Relaxed structures: Fm-3m Al(100) on P4/mbm V3B2(201)

6 cells of Al(100) on 1 of V3B2(201), with [011] along [010]; the film is strained by +1.3% and −1.9% in the plane and +0.5% along its normal. The learned potential PET-MAD placed the film on the substrate, for up to three pairs of terminations. DFT then relaxed up to 6 Å on each side of the interface, with the rest of the substrate held and the rest of the film rigid, and the same atoms of each slab alone.

The interface (Al36B24V36), relaxed in r2SCAN+rVV10:
96
Lattice="5.6981 0 0 0 8.2782 0 0 0 36" pbc="T T F"
B 2.177 2.188 6.509
B 0.673 6.328 6.51
V 1.088 0.287 6.713
V 1.763 4.426 6.712
V 0.043 2.614 6.862
V 2.804 6.752 6.863
B 3.49 3.068 7.215
B 5.056 7.209 7.216
V 3.809 0.863 7.259
V 4.736 5.003 7.26
B 0.621 4.132 8.516
B 2.229 8.27 8.516
V 1.838 2.246 8.711
V 1.01 6.385 8.712
V 5.696 0.453 8.924
V 2.852 4.592 8.925
V 4.674 2.784 9.236
V 3.873 6.923 9.235
B 3.483 0.875 9.422
B 5.063 5.014 9.422
B 0.627 1.96 10.562
B 2.223 6.099 10.563
V 1.834 0.047 10.736
V 1.015 4.186 10.736
V 2.852 2.399 11.024
V 5.696 6.537 11.024
V 4.681 0.606 11.31
V 3.866 4.745 11.31
B 5.066 2.83 11.473
B 3.481 6.969 11.473
B 2.217 3.924 12.629
B 0.632 8.064 12.631
V 1.011 2.012 12.797
V 1.839 6.152 12.793
V 2.847 0.216 13.083
V 5.697 4.355 13.082
V 3.858 2.565 13.373
V 4.686 6.705 13.365
B 5.061 0.653 13.542
B 3.483 4.79 13.539
B 2.206 1.738 14.705
B 0.639 5.881 14.699
V 1.834 3.965 14.856
V 1.01 8.108 14.856
V 5.696 2.165 15.167
V 2.844 6.308 15.151
V 3.847 0.386 15.428
V 4.698 4.518 15.418
B 3.471 2.607 15.597
B 5.077 6.761 15.583
B 0.62 3.7 16.768
B 2.218 7.828 16.755
V 1.844 1.77 16.936
V 0.976 5.918 16.912
V 2.829 4.122 17.207
V 0.01 8.268 17.272
V 4.669 2.352 17.419
V 3.892 6.47 17.369
B 3.543 0.414 17.62
B 4.981 4.572 17.611
Al 0.909 3.917 18.978
Al 2.158 7.517 18.968
Al 3.055 1.966 19.364
Al 5.374 6.805 19.416
Al 0.276 1.346 19.497
Al 3.525 4.775 19.484
Al 4.596 3.049 21.402
Al 1.629 5.832 21.352
Al 1.792 0.299 21.502
Al 4.567 0.263 21.53
Al 1.715 3.072 21.493
Al 4.516 5.796 21.674
Al 0.286 1.688 23.509
Al 3.151 1.671 23.516
Al 0.299 4.436 23.505
Al 0.318 7.21 23.536
Al 3.119 7.177 23.536
Al 3.118 4.41 23.554
Al 1.714 0.292 25.528
Al 4.563 0.292 25.528
Al 1.714 3.052 25.528
Al 4.563 3.052 25.528
Al 1.714 5.811 25.528
Al 4.563 5.811 25.528
Al 0.289 1.67 27.547
Al 3.138 1.67 27.547
Al 0.289 4.429 27.547
Al 3.138 4.429 27.547
Al 0.289 7.189 27.547
Al 3.138 7.189 27.547
Al 1.714 0.29 29.581
Al 4.563 0.29 29.581
Al 1.714 3.049 29.581
Al 4.563 3.049 29.581
Al 1.714 5.809 29.581
Al 4.563 5.809 29.581

The strained slab of Fm-3m Al(100) alone (Al36), relaxed in r2SCAN+rVV10:
36
Lattice="5.6981 0 0 0 8.2782 0 0 0 24" pbc="T T F"
Al 0.274 1.685 6.968
Al 3.123 1.685 6.968
Al 0.274 4.444 6.968
Al 3.123 4.444 6.968
Al 0.274 7.204 6.968
Al 3.123 7.204 6.968
Al 1.699 0.305 8.973
Al 4.548 0.305 8.973
Al 1.699 3.065 8.973
Al 4.548 3.065 8.973
Al 1.699 5.824 8.973
Al 4.548 5.824 8.973
Al 0.274 1.685 10.994
Al 3.123 1.685 10.994
Al 0.274 4.445 10.994
Al 3.123 4.445 10.994
Al 0.274 7.204 10.994
Al 3.123 7.204 10.994
Al 1.699 0.306 13.011
Al 4.548 0.306 13.011
Al 1.699 3.066 13.011
Al 4.548 3.066 13.011
Al 1.699 5.825 13.011
Al 4.548 5.825 13.011
Al 0.274 1.684 15.03
Al 3.123 1.684 15.03
Al 0.274 4.443 15.03
Al 3.123 4.443 15.03
Al 0.274 7.203 15.03
Al 3.123 7.203 15.03
Al 1.699 0.304 17.064
Al 4.548 0.304 17.064
Al 1.699 3.063 17.064
Al 4.548 3.063 17.064
Al 1.699 5.822 17.064
Al 4.548 5.822 17.064
